Relaxed surfaces of HfTa4As5 (I41)

Miller indices refer to the conventional cell with roughly a = 7.8 Å, c = 11.8 Å. A slab's termination, or an adsorbate's site, needn't be the most stable one. Unless it was free, the lattice is the bulk crystal's, which may come from another functional.

A (123) slab (40 As, 8 Hf and 32 Ta atoms), relaxed in r2SCAN+rVV10 with the first 40 atoms held:
80
Lattice="8.0372 0 0 -3.7242 16.8954 0 0 0 24.1197" pbc="T T F"
Ta 5.055 2.879 10.113
Hf 4.306 6.264 10.096
Ta 3.577 9.654 10.096
Ta 2.824 13.007 10.105
Ta 2.078 16.419 10.099
As 3.59 0.791 10.747
Hf 0.287 3.607 10.744
Ta -0.439 6.985 10.739
Ta -1.185 10.357 10.749
As 1.381 10.906 10.735
Ta 1.028 0.231 10.763
As 2.86 4.144 10.761
As 2.086 7.574 10.769
Ta -1.944 13.756 10.759
As 0.619 14.339 10.755
As 6.857 1.488 11.422
As 6.111 4.895 11.429
As 5.406 8.274 11.385
As 4.648 11.677 11.381
As 3.884 15.029 11.396
Ta 2.824 2.378 12.701
Ta 2.078 5.789 12.694
Ta 1.331 9.145 12.709
Hf 0.582 12.53 12.691
Ta -0.147 15.919 12.692
As 1.381 0.276 13.331
As -0.134 7.057 13.343
Hf 4.6 9.872 13.34
Ta 3.874 13.251 13.334
Ta 3.128 16.623 13.344
Ta 6.094 3.126 13.354
As 0.619 3.709 13.35
Ta 5.341 6.496 13.359
As -0.864 10.41 13.357
As -1.639 13.84 13.365
As 4.648 1.047 13.976
As 3.884 4.399 13.991
As 3.132 7.754 14.017
As 2.387 11.16 14.024
As 1.681 14.539 13.981
As 0.586 5.507 6.725
As -0.902 12.139 6.82
Hf 7.918 0.011 7.923
As 5.69 1.368 7.975
Ta 7.245 3.551 7.967
As 4.849 4.56 7.959
As 4.355 8.036 7.969
As 3.372 11.33 8.015
As 2.832 14.671 7.983
Ta -1.316 6.392 8.2
Ta -2.254 10.367 8.173
Ta -2.855 13.232 8.218
Hf 0.308 14.017 8.233
Ta 3.3 0.705 8.341
Ta 2.271 4.524 8.341
Ta 1.824 7.307 8.277
Ta 0.849 10.978 8.323
As 1.263 2.126 8.525
As -0.335 8.731 8.708
As -1.807 15.517 8.713
Ta -0.207 5.32 15.3
Ta -0.917 8.627 15.312
Ta -1.673 12.046 15.318
Ta -2.387 15.373 15.313
Hf 0.503 1.9 15.375
Ta 3.739 2.6 15.783
Ta 3.036 5.968 15.781
Ta 2.309 9.36 15.808
Ta 1.531 12.748 15.798
Hf 0.789 16.118 15.879
As 6.243 3.244 16.02
As 5.607 6.571 15.991
As 4.113 13.29 15.962
As 3.396 16.607 16.01
As 4.882 9.925 16.054
As 0.983 7.299 16.647
As 0.25 10.659 16.634
As 2.427 0.572 16.746
As 1.725 3.989 16.663
As -0.553 13.974 16.706

A (101) slab (20 As, 4 Hf and 16 Ta atoms), relaxed in r2SCAN+rVV10 with the first 16 atoms held:
40
Lattice="7.7372 0 0 -3.8686 7.0448 0 0 0 27.0427" pbc="T T F"
Ta 0.773 3.657 11.358
As 6.224 2.407 11.469
Ta 1.56 6.96 11.691
As -0.781 5.732 11.77
Hf 3.869 2.788 12.654
As 1.513 1.549 12.775
Ta -3.084 6.113 12.972
As 2.338 4.883 13.077
Ta -0.773 1.943 13.966
As 4.666 0.701 14.081
Hf 0 5.248 14.271
As 5.399 4.007 14.41
Ta 2.309 1.103 15.237
As 3.869 6.891 15.351
Ta 3.084 4.4 15.58
As 0.781 3.144 15.707
As 4.384 4.968 7.425
As 1.401 1.283 7.717
Hf 3.731 2.503 7.857
Ta -1.124 6.198 8.086
As 0.055 3.981 8.754
As 4.821 0.399 8.914
Ta 2.281 5.301 8.961
Ta -0.696 1.587 9.249
Ta -2.322 4.484 9.995
As 3.081 3.205 10.194
Ta 2.267 0.719 10.301
As 3.845 6.522 10.558
Ta 5.479 0.215 16.615
As -0.797 6.075 16.608
As 3.938 2.324 16.803
Ta -1.497 3.556 16.927
Ta -3.042 6.461 17.83
Ta 1.647 2.59 18.009
As 2.409 5.13 18.077
As -0.677 1.446 18.436
Hf -0.059 5.586 18.97
Ta 4.659 1.919 19.101
As -2.372 4.357 19.344
As 2.486 0.756 19.668

A (112) slab (30 As, 6 Hf and 24 Ta atoms), relaxed in r2SCAN+rVV10 with the first 24 atoms held:
60
Lattice="8.0372 0 0 0 10.9421 0 0 0 27.1436" pbc="T T F"
Ta 2.075 4.385 11.517
Ta 6.096 7.129 11.508
As 0.629 2.218 11.628
As 4.638 4.953 11.651
Ta 1.322 7.658 12.321
Ta 5.35 10.385 12.318
As 7.903 5.471 12.438
As 3.884 8.207 12.438
Hf 0.582 0 13.103
Hf 4.6 2.736 13.103
As 3.155 0.518 13.247
As 7.151 8.724 13.259
Ta 7.892 3.284 13.899
Ta 3.872 6.028 13.908
As 6.405 1.089 14.074
As 2.38 3.849 14.068
Ta 7.146 6.557 14.709
Ta 3.118 9.284 14.712
As 5.7 4.382 14.833
As 1.676 7.093 14.826
Ta 2.372 1.658 15.516
Ta 6.388 9.856 15.525
As 4.942 7.689 15.636
As 0.913 10.424 15.659
As 3.157 3.702 7.326
As 0.34 10.42 7.393
Ta 5.929 10.497 7.838
Ta 1.776 1.707 8.134
As 7.409 2.715 8.272
As 3.431 10.773 8.296
Ta 4.908 2.052 8.458
Ta 1.169 4.522 8.911
Hf 4.358 5.186 9.122
As 6.857 6.014 9.054
Hf 0.301 8.233 9.086
Ta 7.548 0.547 9.874
As 2.249 6.641 9.89
Ta 3.558 8.849 10.004
As 6.083 9.28 10.057
Ta 2.793 1.059 10.634
Ta 6.835 3.813 10.681
As 1.334 9.832 10.843
As 5.365 1.621 10.875
As 4.207 0.045 16.329
Ta 5.626 2.242 16.345
Ta 1.627 4.969 16.325
As 0.165 2.702 16.367
Hf 4.848 5.467 17.052
As 3.395 3.309 17.218
Hf 0.853 8.241 17.206
As 7.454 5.924 17.441
Ta 4.062 8.862 17.739
Ta 0.138 0.611 17.945
As 6.579 9.38 18.141
As 2.782 6.629 18.186
Ta 3.335 1.131 18.464
Ta 7.421 3.512 18.55
As 5.839 1.61 18.954
As 2.046 9.953 18.967
As 1.38 2.424 19.508

A (312) slab (50 As, 10 Hf and 40 Ta atoms), relaxed in r2SCAN+rVV10 with the first 20 atoms held:
100
Lattice="8.0372 0 0 1.1773 19.4095 0 0 0 24.4593" pbc="T T F"
As 3.59 2.755 12.048
As 0.619 6.666 12.033
As 3.884 7.608 12.048
As 0.923 11.499 12.019
As 2.674 14.434 12.048
As 5.994 15.366 12.039
As 6.857 3.725 12.084
As 5.694 10.495 12.055
As 7.762 18.273 12.076
As 2.976 19.277 12.071
Ta 5.802 1.379 12.414
Ta 1.028 2.349 12.435
Ta 2.824 5.241 12.44
Ta 6.094 6.235 12.426
Ta 7.89 9.136 12.417
Ta 3.128 10.095 12.432
Hf 4.895 13.01 12.423
Ta 8.187 13.976 12.419
Ta 1.92 16.899 12.44
Hf 5.189 17.862 12.423
As 7.992 0.175 7.319
As 0.565 4.77 7.337
As 2.048 8.147 7.346
As 5.695 8.587 7.329
As 3.417 0.87 7.427
As 5.069 3.97 7.395
As 7.123 11.915 7.392
As 2.454 12.601 7.371
As 4.123 15.684 7.421
As 7.595 16.456 7.407
Hf 4.69 11.015 7.929
Ta 7.301 2.664 8.041
Hf 4.158 6.556 7.952
Ta 3.341 18.128 8.05
Ta 2.72 3.352 8.12
Ta 7.819 7.288 8.067
Ta 1.216 10.544 8.142
Ta 6.358 14.336 8.071
Ta 1.714 15.06 8.077
Ta 6.808 18.943 8.061
As 4.884 12.995 9.731
As 5.819 1.397 9.803
As 1.066 2.345 9.818
As 6.079 6.254 9.79
As 7.875 9.136 9.832
As 8.169 14.018 9.828
As 1.969 16.867 9.83
As 5.205 17.878 9.759
As 2.875 5.256 9.858
As 3.117 10.126 9.867
Ta 3.285 0.958 10.131
Ta 5.069 3.865 10.135
Hf 8.325 4.86 10.12
Ta 2.058 7.782 10.127
Ta 5.337 8.729 10.132
Ta 7.125 11.642 10.128
Ta 2.323 12.634 10.118
Ta 4.165 15.504 10.128
Ta 7.42 16.505 10.127
Hf 1.181 19.379 10.108
As 7.647 1.159 14.195
As 1.366 4.128 14.215
As 4.674 5.082 14.239
As 6.369 8.094 14.21
As 1.701 8.946 14.223
As 3.413 11.927 14.238
As 6.736 12.852 14.249
As 8.452 15.812 14.215
As 3.746 16.719 14.248
As 4.334 0.291 14.262
Ta 3.539 2.739 14.779
Ta 6.864 3.639 14.804
Hf 0.54 6.639 14.813
Ta 3.89 7.551 14.795
Ta 5.583 10.548 14.835
Ta 5.943 15.318 14.78
Ta 7.706 18.274 14.817
Ta 2.963 19.197 14.785
Hf 0.888 11.417 14.867
Ta 2.63 14.446 14.851
Ta 7.546 1.21 16.64
Ta 1.246 4.011 16.647
Ta 6.43 7.938 16.662
Ta 1.563 8.985 16.691
Ta 3.453 11.735 16.688
Ta 6.647 12.815 16.697
Ta 8.58 15.638 16.665
Ta 3.566 16.592 16.679
Hf 4.325 0.086 16.784
As 2.086 1.596 16.811
As 5.372 2.557 16.801
Hf 4.51 5.091 16.778
As 6.274 16.98 16.811
As 7.142 5.474 16.888
As 2.306 6.464 16.879
As 4.199 9.29 16.857
As 7.407 10.318 16.943
As 1.233 13.196 16.949
As 4.465 14.151 16.868
As 1.497 18.115 16.861

A (125) slab (60 As, 12 Hf and 48 Ta atoms), relaxed in r2SCAN+rVV10 with the first 40 atoms held:
120
Lattice="13.5767 0 0 2.5532 13.3344 0 0 0 25.4067" pbc="T T F"
Ta 4.946 1.829 11.403
Ta 2.718 4.506 11.41
Ta 14.086 7.161 11.412
Hf 11.891 9.83 11.395
Ta 9.703 12.505 11.394
As 2.306 1.935 11.551
As 13.671 4.568 11.56
As 11.467 7.206 11.582
As 9.248 9.896 11.59
As 7.086 12.586 11.558
Hf 11.716 0.707 11.882
Ta 9.521 3.39 11.887
Ta 7.319 6.029 11.892
Ta 5.099 8.726 11.887
Ta 2.901 11.368 11.9
As 6.918 3.439 12.041
As 2.474 8.779 12.047
As 9.059 0.791 12.066
As 4.67 6.143 12.058
As 13.868 11.427 12.063
Hf 2.723 0.007 13.342
Ta 0.536 2.682 13.341
Ta 11.908 5.34 13.35
Ta 9.681 8.017 13.357
Ta 7.472 10.672 13.359
As 0.081 0.072 13.537
As 11.495 2.763 13.504
As 9.269 5.447 13.498
As 7.057 8.079 13.507
As 4.853 10.717 13.529
Ta 7.31 1.545 13.846
Hf 5.102 4.218 13.828
Ta 2.907 6.901 13.834
Ta 14.281 9.541 13.839
Ta 12.061 12.237 13.834
As 4.701 1.604 14.01
As 2.445 4.302 14.013
As 13.881 6.95 13.988
As 11.632 9.654 14.005
As 9.436 12.29 13.994
As 6.726 5.589 7.44
As 11.146 0.121 7.532
As 8.855 2.894 7.512
As 4.536 8.322 7.454
As 2.309 10.832 7.51
Hf 11.444 2.698 7.631
Ta 7.049 8.108 7.745
As 9.037 9.733 7.707
As 6.854 12.408 7.69
As 2.056 1.67 7.765
Ta 9.202 5.414 7.768
As 11.176 7.037 7.819
Ta 4.858 10.821 7.787
Ta 2.69 13.322 7.771
As 13.466 4.33 7.857
Hf 13.777 6.906 8.261
Ta 11.471 9.555 8.516
Ta 9.334 12.232 8.515
Ta 4.55 1.49 8.568
Ta 2.359 4.1 8.658
Ta 9.45 1.097 9.436
Hf 4.996 6.435 9.393
Ta 2.82 9.063 9.425
Ta 14.228 11.703 9.45
Ta 7.261 3.751 9.452
As 6.848 1.179 9.612
As 4.667 3.798 9.63
As 2.347 6.482 9.622
As 13.78 9.128 9.567
As 11.613 11.863 9.563
Ta 13.985 2.546 9.843
Ta 11.779 5.276 9.842
Ta 9.583 7.942 9.81
Hf 7.385 10.584 9.794
Ta 5.179 13.259 9.791
As 11.345 2.695 10.156
As 9.167 5.341 10.216
As 6.958 7.97 10.205
As 4.708 10.646 10.226
As 2.57 13.294 10.208
As 9.292 0.944 15.384
Ta 11.912 0.884 15.385
Hf 9.717 3.549 15.358
As 7.083 3.599 15.41
Ta 7.516 6.209 15.362
As 4.874 6.285 15.427
Ta 5.324 8.848 15.365
As 2.702 8.969 15.413
Ta 3.071 11.556 15.372
As 14.05 11.619 15.365
Ta 2.981 2.506 15.787
Ta 14.391 5.152 15.822
Hf 12.163 7.786 15.832
Ta 9.937 10.499 15.793
Ta 7.751 13.078 15.808
As 13.898 2.554 15.968
As 9.495 7.847 15.965
As 7.29 10.459 16.049
As 11.715 5.133 16.071
As 5.037 13.214 16.097
Ta 5.184 4.265 17.022
Ta 14.412 9.692 17.027
Ta 12.176 12.308 16.977
Ta 7.477 1.677 17.051
Hf 3.039 7.008 17.16
Ta 0.325 0.513 17.478
As 4.937 1.757 17.502
Ta 11.904 2.998 17.543
Ta 9.611 5.793 17.52
Ta 7.538 8.23 17.493
As 9.661 12.493 17.52
As 2.666 4.394 17.587
As 14.045 7.18 17.623
As 11.865 9.859 17.558
Hf 5.194 11.053 17.583
As 11.407 0.546 18.008
As 9.361 3.242 18.042
As 7.106 5.761 17.979
As 2.6 11.31 18.012
As 5.048 8.488 18.072
